Relaxed structures from a DFT study of an O vacancy holding one H in amorphous Ga-Zn oxide (Ga:Zn = 2:1)

They can include metastable forms and reference structures, such as a clean host or a free molecule. Learned potentials proposed many of the starting structures, and made any amorphous part.

A periodic cell (Ga48HO95Zn24, charge +1), relaxed in r2SCAN:
168
Lattice="12.8389 0 0 0 12.8389 0 0 0 12.8389" pbc="T T T"
Zn 9.253 7.829 0.047
O 1.448 4.016 0.06
O 11.223 10.762 0.167
Ga 12.455 3.976 0.277
Zn 4.48 8.238 0.282
O 11.849 2.196 0.411
O 0.725 12.534 0.432
O 4.76 6.335 0.602
O 5.242 12.288 0.577
O 5.882 9.578 0.703
O 6.9 4.601 0.779
Ga 10.086 1.426 0.885
Zn 3.419 11.352 0.889
O 9.227 12.532 0.923
Zn 2.721 2.816 0.964
O 7.668 7.617 1.217
Ga 7.243 2.849 1.316
O 3.184 9.328 1.293
Ga 11.932 6.67 1.414
O 10.73 8.048 1.4
Ga 12.814 0.981 1.479
O 9.012 2.694 1.726
Ga 1.414 8.867 1.66
Ga 11.276 9.795 1.717
O 11.687 4.855 1.754
Ga 7.355 5.973 1.963
Ga 7.015 9.094 2.14
O 1.348 1.959 2.177
O 3.894 3.815 2.206
Ga 4.364 5.624 2.217
O 0.745 7.155 2.152
O 11.224 0.778 2.431
O 0.162 10.1 2.357
O 7.407 10.92 2.47
Zn 5.822 12.004 2.513
Zn 10.126 4.068 2.636
Ga 9.012 11.814 2.627
O 8.97 5.631 2.763
O 6.34 2.29 2.887
O 3.954 11.631 2.936
O 10.203 10.505 3.006
Zn 3.927 9.544 3.138
O 5.968 5.822 3.156
O 3.293 6.567 3.326
Ga 1.545 6.114 3.473
O 5.658 8.912 3.479
Ga 4.758 2.985 3.619
O 8.831 0.422 3.801
Ga 1.74 2.539 3.833
O 2.151 9.262 3.783
O 8.228 8.384 3.947
O 1.311 4.37 4.014
H 6.168 0.011 4.113
Ga 10.515 1.319 4.067
O 3.435 1.67 4.078
Ga 0.812 10.54 4.072
Ga 7.231 1.262 4.242
Ga 9.154 6.777 4.175
O 10.215 3.089 4.294
Ga 3.245 12.631 4.334
O 10.814 7.53 4.432
O 1.436 12.267 4.378
Zn 10.329 9.497 4.685
Zn 5.112 6.02 4.887
Ga 6.762 8.824 4.955
O 4.859 4.054 5.09
O 0.893 6.785 5.075
O 12.251 10.193 5.195
O 0.726 2.322 5.341
Zn 2.39 8.066 5.332
O 11.322 0.49 5.437
O 7.297 2.414 5.627
Zn 8.864 3.638 5.562
O 8.719 5.647 5.592
Ga 12 6.838 5.618
Zn 0.337 0.463 5.78
Ga 0.545 4.12 5.769
O 6.4 7.308 6.033
O 6.719 10.323 5.992
O 3.951 12.192 6.041
O 3.769 6.893 6.073
O 9.64 10.477 6.143
O 11.788 5.058 6.163
O 1.754 9.382 6.528
Zn 10.584 11.996 6.473
Zn 5.706 3.279 6.608
Ga 12.821 9.578 6.824
Ga 5.328 11.141 6.873
Ga 7.909 6.581 6.954
O 1.736 4.448 7.122
O 11.903 7.955 7.108
Ga 3.127 5.672 7.269
Zn 5.02 7.947 7.289
O 8.864 8.103 7.283
Zn 8.242 10.045 7.296
O 1.224 0.093 7.408
O 9.528 3.399 7.413
Ga 3.045 0.064 7.56
O 4.507 9.706 7.621
Ga 10.856 4.59 7.796
O 3.793 1.66 7.947
O 4.335 4.433 7.887
Zn 2.613 9.734 8.116
Ga 10.438 7.841 8.224
O 5.869 12.345 8.153
O 0.002 10.522 8.348
O 10.926 12.273 8.329
O 6.484 2.996 8.393
O 7.495 5.576 8.39
Zn 2.848 3.197 8.478
O 2.242 6.602 8.597
Ga 8.296 2.913 8.698
O 12.372 4.125 8.677
Zn 5.502 1.371 8.818
O 10.187 6.078 8.771
O 4.916 6.979 8.962
O 2.807 11.638 9.008
Zn 5.774 4.885 9.067
Ga 0.831 5.437 9.062
O 7.784 10.531 9.11
Ga 0.895 12.161 9.128
O 8.363 1.171 9.406
O 10.407 9.19 9.5
Ga 11.369 10.825 9.525
Ga 10.061 0.463 9.56
Zn 0.113 2.502 9.664
O 11.087 1.956 9.811
Ga 6.541 11.767 9.802
O 1.793 3.998 9.931
O 2.583 9.12 9.948
Ga 8.527 5.872 10.013
O 12.653 6.725 9.961
Ga 3.326 7.417 10.023
O 7.821 7.792 10.009
O 1.168 0.964 10.054
O 8.854 3.971 10.159
Ga 8.681 9.409 10.254
Ga 6.096 7.433 10.355
Ga 3.47 10.633 10.547
O 5.716 0.65 10.599
O -0.001 11.338 10.626
O 10.115 11.794 10.661
O 5.302 10.72 10.778
O 6.517 5.629 10.851
Ga 10.206 3.022 11.019
Ga 11.361 6.042 11.088
O 4.701 8.087 11.251
Zn 7.677 1.093 11.382
O 2.414 6.507 11.367
O 11.498 4.215 11.509
Ga 2.519 4.677 11.533
O 9.623 6.483 11.474
Zn 0.823 7.657 11.54
O 7.569 11.873 11.596
O 4.222 4.04 11.701
Zn 1.884 0.453 11.757
O 9.407 1.73 12.012
O 2.684 11.447 11.962
O 8.835 9.588 12.079
Ga 5.017 1.023 12.306
Ga 5.572 5.045 12.346
Ga 9.496 11.347 12.322
Ga 0.174 10.956 12.409
Ga 6.185 10.968 12.438
O 12.448 6.437 12.534
O 3.303 1.411 12.662
O 0.744 9.19 12.735
O 6.522 1.973 12.753

A periodic cell (Ga48HO95Zn24, charge +1), relaxed in HSE06:
168
Lattice="12.8389 0 0 0 12.8389 0 0 0 12.8389" pbc="T T T"
O 1.438 4.011 0.055
Zn 9.253 7.834 0.055
O 11.225 10.747 0.173
Ga 12.45 3.977 0.285
Zn 4.493 8.236 0.283
O 11.842 2.202 0.416
O 0.702 12.533 0.413
O 4.754 6.33 0.607
O 5.238 12.279 0.571
O 5.892 9.577 0.701
O 6.889 4.599 0.785
Ga 10.082 1.43 0.886
Zn 3.424 11.344 0.882
O 9.243 12.527 0.919
Zn 2.723 2.81 0.953
O 7.671 7.618 1.228
Ga 7.235 2.85 1.316
O 3.182 9.329 1.296
Ga 11.942 6.671 1.42
O 10.745 8.047 1.402
Ga 12.81 0.982 1.466
O 9.005 2.696 1.719
Ga 1.416 8.866 1.651
Ga 11.286 9.791 1.725
O 11.685 4.862 1.754
Ga 7.351 5.974 1.965
Ga 7.015 9.094 2.148
O 1.349 1.946 2.168
O 3.899 3.805 2.203
Ga 4.365 5.611 2.215
O 0.755 7.156 2.151
O 11.226 0.787 2.424
O 0.173 10.089 2.362
O 7.416 10.921 2.456
Zn 5.829 12.001 2.507
Zn 10.114 4.073 2.634
Ga 9.018 11.811 2.62
O 8.958 5.635 2.773
O 6.341 2.287 2.889
O 3.965 11.641 2.946
O 10.207 10.505 3.002
O 5.963 5.829 3.15
Zn 3.925 9.564 3.138
O 3.292 6.537 3.33
Ga 1.545 6.107 3.47
O 5.659 8.931 3.48
Ga 4.756 2.976 3.615
O 8.836 0.42 3.79
Ga 1.733 2.538 3.818
O 2.164 9.26 3.802
O 8.213 8.381 3.944
O 1.303 4.364 3.998
H 6.177 0.017 4.132
Ga 10.521 1.314 4.061
O 3.427 1.672 4.075
Ga 0.825 10.529 4.073
Ga 7.246 1.267 4.236
Ga 9.147 6.786 4.178
O 10.212 3.08 4.285
Ga 3.249 12.635 4.338
O 1.45 12.251 4.384
O 10.801 7.532 4.451
Zn 10.353 9.519 4.696
Zn 5.094 6.015 4.88
Ga 6.758 8.83 4.954
O 4.876 4.043 5.078
O 0.881 6.774 5.062
O 12.273 10.172 5.191
O 0.713 2.323 5.316
Zn 2.371 8.052 5.344
O 11.324 0.478 5.424
O 7.316 2.411 5.619
Zn 8.884 3.642 5.569
O 8.713 5.657 5.593
Ga 11.997 6.837 5.619
Zn 0.343 0.466 5.769
Ga 0.551 4.117 5.758
O 6.397 7.317 6.029
O 6.724 10.332 5.985
O 3.959 12.207 6.047
O 3.762 6.882 6.08
O 11.799 5.057 6.164
O 9.658 10.49 6.16
Zn 10.561 12.033 6.503
Zn 5.727 3.274 6.595
O 1.739 9.344 6.558
Ga 12.816 9.572 6.83
Ga 7.904 6.591 6.949
Ga 5.339 11.153 6.865
O 1.764 4.416 7.088
O 11.892 7.955 7.106
Ga 3.124 5.659 7.271
Zn 5.012 7.94 7.285
O 8.852 8.11 7.291
Zn 8.241 10.053 7.291
O 1.232 0.102 7.404
O 9.539 3.414 7.425
Ga 3.046 0.069 7.565
O 4.515 9.712 7.581
Ga 10.869 4.603 7.798
O 4.343 4.435 7.884
O 3.797 1.646 7.98
Zn 2.64 9.748 8.104
Ga 10.428 7.853 8.216
O 5.883 12.338 8.156
O 12.805 10.561 8.319
O 6.5 2.995 8.384
O 7.493 5.598 8.392
O 10.901 12.3 8.352
Zn 2.851 3.203 8.453
O 2.236 6.578 8.599
Ga 8.308 2.923 8.704
O 12.386 4.142 8.675
Zn 5.518 1.367 8.822
O 10.184 6.09 8.755
O 4.906 6.985 8.962
O 2.8 11.634 9.002
Zn 5.785 4.876 9.061
Ga 0.831 5.441 9.098
O 7.783 10.526 9.118
Ga 0.888 12.156 9.115
O 8.372 1.192 9.421
O 10.397 9.204 9.488
Ga 11.353 10.84 9.521
Ga 10.063 0.485 9.592
Zn 0.107 2.503 9.668
O 11.08 1.981 9.826
Ga 6.537 11.755 9.806
O 1.793 3.991 9.933
O 2.599 9.117 9.934
Ga 8.539 5.886 9.999
O 12.643 6.724 9.978
Ga 3.325 7.414 10.02
O 7.81 7.786 10.026
O 1.143 0.946 10.051
O 8.854 3.989 10.16
Ga 8.675 9.4 10.251
Ga 6.087 7.414 10.352
Ga 3.462 10.633 10.543
O 5.723 0.641 10.604
O 0 11.308 10.612
O 10.128 11.815 10.682
O 5.291 10.72 10.78
O 6.496 5.618 10.851
Ga 10.193 3.04 11.031
Ga 11.36 6.048 11.109
O 2.406 6.496 11.349
O 4.7 8.074 11.251
Zn 7.676 1.082 11.394
O 11.482 4.227 11.53
Ga 2.513 4.669 11.534
O 9.627 6.496 11.465
Zn 0.823 7.654 11.547
O 7.565 11.859 11.597
Zn 1.882 0.443 11.748
O 4.208 4.037 11.733
O 9.404 1.742 12.017
O 2.684 11.442 11.957
O 8.849 9.587 12.069
Ga 5.017 1.014 12.304
Ga 9.504 11.338 12.325
Ga 5.563 5.045 12.35
Ga 0.161 10.953 12.398
Ga 6.18 10.964 12.434
O 12.451 6.44 12.544
O 3.306 1.404 12.648
O 0.749 9.195 12.734
O 6.517 1.957 12.767

A periodic cell (Ga48HO95Zn24, net moment 1 μB), relaxed in r2SCAN:
168
Lattice="12.8389 0 0 0 12.8389 0 0 0 12.8389" pbc="T T T"
O 1.453 4.025 0.056
Zn 9.235 7.859 0.078
O 11.223 10.761 0.169
Ga 12.456 4.01 0.281
Zn 4.449 8.214 0.274
O 11.84 2.231 0.416
O 0.701 12.556 0.398
O 5.254 12.402 0.527
O 4.763 6.313 0.604
O 5.828 9.611 0.608
O 6.881 4.584 0.843
Ga 10.072 1.438 0.887
Zn 3.486 11.388 0.893
O 9.231 12.542 0.92
Zn 2.725 2.812 0.966
Ga 7.169 2.767 1.325
O 7.662 7.698 1.288
O 3.202 9.334 1.296
Ga 11.93 6.679 1.446
O 10.736 8.059 1.397
Ga 12.807 1.001 1.461
O 8.962 2.685 1.709
Ga 1.436 8.876 1.665
Ga 11.271 9.807 1.73
O 11.671 4.863 1.763
Ga 7.347 6.013 1.975
Ga 6.926 9.242 2.054
O 1.36 1.947 2.165
O 3.885 3.785 2.222
Ga 4.378 5.579 2.223
O 0.757 7.164 2.164
O 11.224 0.784 2.416
O 0.169 10.097 2.353
O 7.307 11.056 2.39
Zn 5.866 12.559 2.504
O 6.093 1.907 2.598
Zn 10.084 4.054 2.615
Ga 8.967 11.817 2.621
O 8.97 5.651 2.752
O 4.012 11.706 2.884
O 10.15 10.485 2.992
Zn 3.985 9.658 3.122
O 5.972 5.838 3.166
O 3.307 6.533 3.328
Ga 1.558 6.104 3.476
O 5.694 8.911 3.454
Ga 4.82 2.836 3.563
Ga 1.756 2.538 3.822
O 2.207 9.295 3.778
O 8.874 0.344 3.875
O 1.286 4.36 3.995
Ga 10.509 1.3 4.059
O 3.414 1.643 4.098
O 8.359 8.398 4.112
Ga 0.822 10.525 4.07
Ga 9.205 6.748 4.196
O 10.256 3.085 4.273
Ga 3.251 12.613 4.313
H 6.158 12.806 4.293
O 10.883 7.481 4.388
O 1.438 12.25 4.368
Zn 10.26 9.468 4.678
Zn 5.075 5.957 4.877
Ga 6.785 8.771 4.936
O 4.896 3.978 4.999
Ga 7.453 0.665 5.123
O 0.933 6.78 5.087
O 12.247 10.146 5.151
O 0.719 2.304 5.316
Zn 2.414 8.084 5.315
O 11.324 0.494 5.45
Zn 8.878 3.599 5.526
O 7.293 2.445 5.581
O 8.759 5.616 5.605
Ga 12.036 6.831 5.617
Zn 0.342 0.447 5.761
Ga 0.535 4.093 5.753
O 6.393 7.258 6.017
O 6.74 10.268 5.99
O 3.934 12.148 6.027
O 3.765 6.877 6.064
O 11.803 5.054 6.168
O 9.774 10.385 6.275
O 1.728 9.366 6.525
Zn 10.543 12.023 6.478
Zn 5.731 3.278 6.562
Ga 12.787 9.577 6.801
Ga 5.339 11.118 6.83
Ga 7.906 6.549 6.941
O 1.758 4.4 7.082
O 11.898 7.938 7.111
Ga 3.105 5.659 7.249
Zn 5.03 7.921 7.275
O 8.835 8.076 7.308
Zn 8.245 10.026 7.291
O 1.227 0.076 7.391
O 9.545 3.403 7.406
Ga 3.049 0.039 7.544
O 4.502 9.684 7.574
O 4.344 4.433 7.843
Ga 10.861 4.603 7.797
O 3.784 1.642 7.924
Zn 2.614 9.732 8.095
O 5.853 12.326 8.12
Ga 10.424 7.847 8.217
O 12.826 10.513 8.331
O 10.957 12.301 8.336
O 6.486 3.003 8.381
Zn 2.846 3.192 8.43
O 7.497 5.567 8.398
O 2.228 6.585 8.585
Ga 8.302 2.936 8.685
O 12.383 4.142 8.678
Zn 5.511 1.367 8.756
O 10.195 6.083 8.793
O 4.914 6.964 8.96
O 2.8 11.625 9.001
Zn 5.767 4.873 9.061
Ga 0.823 5.447 9.104
O 7.78 10.535 9.105
Ga 0.882 12.149 9.107
O 8.383 1.189 9.383
O 10.396 9.19 9.503
Ga 11.362 10.825 9.513
Ga 10.08 0.481 9.563
Zn 0.13 2.505 9.651
O 11.104 1.977 9.808
Ga 6.527 11.77 9.777
O 1.803 3.988 9.919
O 2.589 9.117 9.931
O 1.159 0.948 10.036
Ga 8.522 5.878 10.025
O 12.649 6.741 9.991
Ga 3.319 7.41 10.01
O 7.808 7.798 10.023
O 8.862 3.978 10.161
Ga 8.668 9.416 10.257
Ga 6.087 7.421 10.361
O 5.703 0.647 10.535
Ga 3.465 10.633 10.546
O 0.006 11.312 10.616
O 10.122 11.803 10.658
O 5.297 10.731 10.765
O 6.535 5.626 10.863
Ga 10.216 3.032 11.022
Ga 11.345 6.067 11.112
O 4.683 8.07 11.244
Zn 7.688 1.119 11.332
O 2.401 6.492 11.347
O 11.493 4.239 11.512
Ga 2.533 4.661 11.526
O 9.607 6.503 11.498
O 4.248 4.057 11.646
Zn 0.824 7.652 11.565
O 7.573 11.904 11.572
Zn 1.885 0.445 11.741
O 9.433 1.713 11.992
O 2.702 11.448 11.977
O 8.83 9.607 12.081
Ga 5.016 1.105 12.227
Ga 9.498 11.365 12.319
Ga 5.602 5.013 12.36
Ga 0.17 10.956 12.406
Ga 6.168 11.056 12.429
O 3.293 1.473 12.578
O 6.523 2.097 12.593
O 12.448 6.432 12.561
O 0.759 9.194 12.737

A periodic cell (Ga48HO95Zn24, net moment 1 μB), relaxed in HSE06:
168
Lattice="12.8389 0 0 0 12.8389 0 0 0 12.8389" pbc="T T T"
O 1.441 4.023 0.05
Zn 9.237 7.866 0.087
O 11.228 10.747 0.171
Ga 12.448 4.01 0.286
Zn 4.457 8.217 0.271
O 11.832 2.237 0.417
O 0.68 12.555 0.379
O 5.249 12.395 0.522
O 4.762 6.315 0.611
O 5.838 9.612 0.599
Ga 10.066 1.441 0.884
O 6.869 4.585 0.851
Zn 3.489 11.385 0.889
O 9.247 12.535 0.912
Zn 2.724 2.811 0.953
Ga 7.161 2.769 1.328
O 7.668 7.704 1.307
O 3.202 9.338 1.301
Ga 12.802 1.002 1.445
Ga 11.94 6.68 1.45
O 10.752 8.059 1.396
O 8.955 2.687 1.698
Ga 1.44 8.878 1.66
Ga 11.283 9.804 1.734
O 11.667 4.87 1.76
Ga 7.341 6.016 1.981
Ga 6.921 9.251 2.05
O 1.355 1.938 2.155
O 3.888 3.78 2.218
Ga 4.378 5.572 2.221
O 0.766 7.165 2.162
O 11.226 0.793 2.405
O 0.179 10.09 2.356
O 7.316 11.06 2.379
Zn 5.872 12.559 2.504
O 6.092 1.907 2.6
Zn 10.073 4.057 2.612
Ga 8.976 11.814 2.611
O 8.954 5.651 2.767
O 4.019 11.716 2.894
O 10.152 10.481 2.982
Zn 3.987 9.673 3.123
O 5.963 5.85 3.162
O 3.302 6.506 3.331
Ga 1.556 6.098 3.472
O 5.705 8.931 3.455
Ga 4.812 2.831 3.557
Ga 1.745 2.536 3.807
O 2.22 9.295 3.793
O 8.884 0.339 3.861
Ga 10.516 1.295 4.05
O 1.275 4.355 3.979
O 3.402 1.646 4.09
O 8.366 8.395 4.134
Ga 0.831 10.515 4.072
Ga 9.203 6.748 4.205
O 10.256 3.074 4.263
Ga 3.253 12.617 4.318
H 6.16 12.818 4.321
O 10.879 7.469 4.398
O 1.45 12.234 4.376
Zn 10.264 9.475 4.681
Zn 5.064 5.949 4.875
Ga 6.789 8.776 4.936
O 4.921 3.966 4.99
Ga 7.483 0.657 5.131
O 0.924 6.767 5.077
O 12.261 10.121 5.143
O 0.709 2.307 5.295
Zn 2.397 8.072 5.324
O 11.327 0.477 5.431
Zn 8.901 3.598 5.536
O 7.322 2.434 5.59
O 8.756 5.621 5.613
Ga 12.036 6.827 5.62
Ga 0.543 4.093 5.742
Zn 0.346 0.451 5.754
O 6.394 7.266 6.014
O 6.739 10.271 5.989
O 3.941 12.165 6.033
O 3.761 6.866 6.069
O 11.816 5.051 6.172
O 9.783 10.396 6.278
Zn 5.758 3.265 6.549
O 1.71 9.332 6.55
Zn 10.517 12.052 6.5
Ga 12.778 9.573 6.802
Ga 5.347 11.128 6.826
Ga 7.904 6.559 6.938
O 1.785 4.376 7.048
O 11.887 7.938 7.108
Ga 3.104 5.65 7.253
Zn 5.024 7.918 7.269
O 8.827 8.08 7.323
Zn 8.249 10.035 7.285
O 1.234 0.086 7.388
O 9.558 3.415 7.421
Ga 3.048 0.045 7.548
O 4.502 9.688 7.536
O 4.351 4.436 7.844
Ga 10.875 4.612 7.802
O 3.788 1.631 7.956
Zn 2.631 9.744 8.084
O 5.862 12.319 8.126
Ga 10.419 7.854 8.215
O 12.793 10.55 8.302
O 6.5 3.001 8.375
Zn 2.852 3.199 8.412
O 7.496 5.588 8.401
O 10.926 12.321 8.351
O 2.223 6.567 8.587
Ga 8.312 2.942 8.69
O 12.399 4.157 8.677
Zn 5.523 1.363 8.766
O 10.195 6.091 8.781
O 4.905 6.971 8.956
O 2.791 11.623 8.994
Zn 5.78 4.865 9.052
Ga 0.824 5.453 9.137
O 7.777 10.525 9.111
Ga 0.876 12.147 9.095
O 8.39 1.206 9.396
O 10.389 9.202 9.494
Ga 11.347 10.839 9.507
Ga 10.081 0.5 9.59
Zn 0.124 2.506 9.654
O 11.097 1.998 9.82
Ga 6.525 11.757 9.781
O 1.805 3.986 9.922
O 2.603 9.116 9.918
O 1.136 0.934 10.032
Ga 8.531 5.889 10.015
O 12.639 6.74 10.005
Ga 3.318 7.409 10.006
O 7.799 7.79 10.043
O 8.86 3.992 10.161
Ga 8.663 9.405 10.255
Ga 6.078 7.402 10.357
O 5.709 0.64 10.543
Ga 3.455 10.635 10.541
O 0.006 11.286 10.6
O 10.135 11.821 10.673
O 5.284 10.735 10.764
O 6.512 5.614 10.862
Ga 10.204 3.046 11.03
Ga 11.343 6.071 11.13
O 4.682 8.057 11.241
Zn 7.686 1.11 11.342
O 2.393 6.485 11.33
O 11.477 4.248 11.528
Ga 2.526 4.658 11.527
O 9.61 6.514 11.492
Zn 0.822 7.651 11.571
O 7.569 11.893 11.568
Zn 1.883 0.438 11.732
O 4.23 4.054 11.692
O 9.431 1.722 11.993
O 2.7 11.444 11.972
O 8.843 9.607 12.071
Ga 5.015 1.099 12.227
Ga 9.509 11.355 12.32
Ga 5.592 5.017 12.367
Ga 0.162 10.952 12.393
Ga 6.161 11.058 12.421
O 3.294 1.464 12.57
O 6.519 2.084 12.604
O 12.449 6.434 12.568
O 0.767 9.199 12.737

A periodic cell (Ga48HO95Zn24, charge -1), relaxed in r2SCAN:
168
Lattice="12.8389 0 0 0 12.8389 0 0 0 12.8389" pbc="T T T"
O 1.455 4.051 0.065
Zn 9.287 7.828 0.1
O 11.259 10.778 0.186
Ga 12.456 4.003 0.281
Zn 4.463 8.262 0.27
O 11.828 2.227 0.406
O 5.139 12.327 0.353
O 0.707 12.564 0.415
O 4.789 6.355 0.604
O 5.931 9.576 0.564
O 6.929 4.611 0.76
Ga 10.058 1.387 0.892
Zn 2.727 2.806 0.941
Zn 3.502 11.418 0.923
O 9.189 12.486 0.948
Ga 7.204 2.822 1.298
O 7.713 7.629 1.289
O 3.259 9.35 1.341
O 10.775 8.069 1.425
Ga 12.796 1.005 1.456
Ga 11.966 6.684 1.457
O 9.003 2.702 1.656
Ga 1.49 8.889 1.702
O 11.701 4.864 1.773
Ga 11.299 9.83 1.75
Ga 7.376 5.961 1.985
Ga 6.937 9.136 2.043
O 1.336 1.985 2.142
O 3.886 3.816 2.176
Ga 4.39 5.612 2.204
O 0.798 7.161 2.167
O 11.22 0.775 2.409
O 0.202 10.111 2.358
Zn 10.128 4.026 2.615
O 7.331 10.852 2.666
Ga 8.924 11.781 2.657
O 8.992 5.602 2.77
O 6.354 2.346 2.888
O 3.924 11.721 2.893
O 10.183 10.506 3.025
O 5.989 5.744 3.157
Zn 4.034 9.687 3.219
O 3.338 6.527 3.35
O 5.713 8.723 3.428
Ga 1.584 6.124 3.502
Ga 4.769 2.982 3.596
Zn 5.915 11.874 3.673
O 8.823 0.403 3.802
Ga 1.724 2.563 3.804
O 2.213 9.284 3.78
O 3.397 1.717 4.047
O 1.291 4.381 4.013
Ga 10.476 1.271 4.056
O 8.427 8.339 4.148
Ga 0.841 10.534 4.081
Ga 9.248 6.687 4.218
Ga 7.053 1.075 4.286
O 10.257 3.059 4.276
Ga 3.206 12.678 4.314
O 10.925 7.426 4.387
O 1.389 12.287 4.36
Zn 10.259 9.43 4.684
H 5.092 10.795 4.784
Zn 5.091 6.013 4.869
Ga 6.833 8.752 4.923
O 4.826 4.048 5.087
O 0.964 6.787 5.115
O 12.258 10.111 5.133
O 0.705 2.314 5.309
O 11.297 0.459 5.44
Zn 2.425 8.118 5.353
Zn 8.871 3.538 5.537
O 7.302 2.375 5.588
O 8.778 5.559 5.62
Ga 12.066 6.816 5.64
Zn 0.322 0.461 5.77
Ga 0.563 4.097 5.781
O 6.418 7.226 6.012
O 3.777 6.913 6.075
O 6.891 10.146 6.094
O 3.81 12.324 6.065
O 11.819 5.04 6.186
O 9.914 10.284 6.368
Zn 5.786 3.282 6.539
O 1.71 9.414 6.52
Zn 10.622 11.956 6.495
Ga 5.32 11.135 6.558
Ga 12.764 9.573 6.804
Ga 7.919 6.515 6.937
O 1.776 4.426 7.108
O 11.938 7.904 7.144
Zn 5.068 7.99 7.246
Ga 3.14 5.679 7.254
O 8.899 7.997 7.327
Zn 8.336 9.945 7.344
O 1.153 0.157 7.445
O 9.553 3.38 7.419
O 4.489 9.746 7.432
Ga 2.983 0.115 7.592
Ga 10.871 4.574 7.808
O 4.355 4.46 7.893
O 3.77 1.665 8.049
O 5.872 12.28 7.982
Zn 2.657 9.801 8.057
Ga 10.469 7.8 8.258
O 12.805 10.522 8.325
O 6.506 2.991 8.351
O 7.524 5.546 8.407
O 10.951 12.294 8.357
Zn 2.89 3.237 8.516
O 2.243 6.592 8.591
Zn 5.57 1.308 8.659
Ga 8.313 2.914 8.702
O 12.403 4.123 8.677
O 10.233 6.038 8.852
O 4.93 7.03 8.928
O 2.757 11.659 9.014
Zn 5.793 4.868 9.067
Ga 0.838 5.446 9.089
O 7.821 10.521 9.123
Ga 0.842 12.158 9.129
O 8.383 1.167 9.379
O 10.414 9.16 9.529
Ga 11.358 10.805 9.528
Ga 10.075 0.466 9.588
Zn 0.119 2.499 9.659
Ga 6.487 11.722 9.668
O 11.086 1.977 9.811
O 2.606 9.137 9.885
O 1.797 4.011 9.951
Ga 8.516 5.862 10.05
O 12.66 6.732 9.991
Ga 3.324 7.434 9.996
O 7.827 7.798 10.027
O 1.111 0.943 10.082
O 8.843 3.951 10.194
Ga 6.094 7.453 10.333
Ga 8.688 9.41 10.292
O 5.755 0.625 10.475
Ga 3.428 10.658 10.549
O 0.004 11.277 10.626
O 5.274 10.7 10.688
O 10.134 11.785 10.677
O 6.543 5.648 10.836
Ga 10.202 3.002 11.052
Ga 11.345 6.044 11.091
O 4.688 8.053 11.247
Zn 7.67 1.037 11.346
O 2.408 6.526 11.353
O 11.483 4.221 11.516
Ga 2.534 4.697 11.54
O 9.612 6.48 11.512
O 4.257 4.118 11.625
Zn 0.82 7.647 11.584
O 7.592 11.844 11.562
Zn 1.885 0.445 11.761
O 9.432 1.641 11.986
O 2.616 11.403 11.993
O 8.891 9.568 12.108
Ga 5.009 1.042 12.184
Ga 5.606 5.071 12.341
Ga 9.504 11.339 12.336
Ga 0.227 10.945 12.418
Ga 6.143 11.044 12.374
O 3.296 1.535 12.49
O 12.432 6.428 12.557
O 6.511 2.018 12.659
O 0.791 9.175 12.768
